Relaxed surfaces of AsB6N4 (P-3)

Miller indices refer to the conventional cell with roughly a = 5.0 Å, c = 30.3 Å. A slab's termination, or an adsorbate's site, needn't be the most stable one. Unless it was free, the lattice is the bulk crystal's, which may come from another functional.

A (0001) slab (6 As, 36 B and 24 N atoms), relaxed in r2SCAN with the first 34 atoms held:
66
Lattice="5.0234 0 0 -2.5117 4.3504 0 0 0 41.3203" pbc="T T F"
N 1.256 0.725 13.823
N 3.768 0.725 13.823
B 0 1.45 13.823
B 2.512 1.45 13.823
N 0 2.9 13.823
N 2.512 2.9 13.823
B -1.256 3.625 13.823
B 1.256 3.625 13.823
B 1.255 0.725 17.268
B 3.768 0.725 17.268
N -0.001 1.45 17.262
N 2.512 1.45 17.274
B 0 2.9 17.263
B 2.512 2.901 17.268
N -1.255 3.626 17.262
N 1.256 3.625 17.262
As 3.488 0.479 20.799
As 1.183 1.091 20.799
As 2.865 2.781 20.799
B 4.101 0.447 22.762
B 0.848 0.575 22.762
B 2.586 3.328 22.762
B -0.042 1.702 23.805
B -1.017 3.536 23.805
B 1.059 3.463 23.805
B 3.529 0.814 24.398
B 1.453 0.887 24.398
B 2.554 2.649 24.398
B -0.074 1.022 25.441
B 1.663 3.775 25.441
B -1.589 3.903 25.441
As -0.353 1.569 27.404
As 1.329 3.26 27.404
As -0.976 3.872 27.404
N 1.256 0.725 6.939
N 3.768 0.725 6.939
B 0 1.45 6.941
B 2.512 1.45 6.941
N 0 2.9 6.939
N 2.512 2.9 6.939
B -1.256 3.625 6.941
B 1.256 3.625 6.941
B 1.256 0.725 10.381
B 3.768 0.725 10.381
N 0 1.45 10.381
N 2.512 1.45 10.381
B 0 2.9 10.381
B 2.512 2.9 10.381
N -1.256 3.625 10.381
N 1.256 3.625 10.381
N 1.256 0.726 30.941
N 3.767 0.725 30.941
B 0 1.449 30.936
B 2.512 1.45 30.941
N 0 2.9 30.93
N 2.512 2.9 30.941
B -1.256 3.626 30.936
B 1.257 3.626 30.936
B 1.256 0.725 34.379
B 3.768 0.725 34.379
N 0 1.45 34.38
N 2.512 1.45 34.38
B 0 2.9 34.379
B 2.512 2.9 34.379
N -1.256 3.625 34.38
N 1.256 3.625 34.38
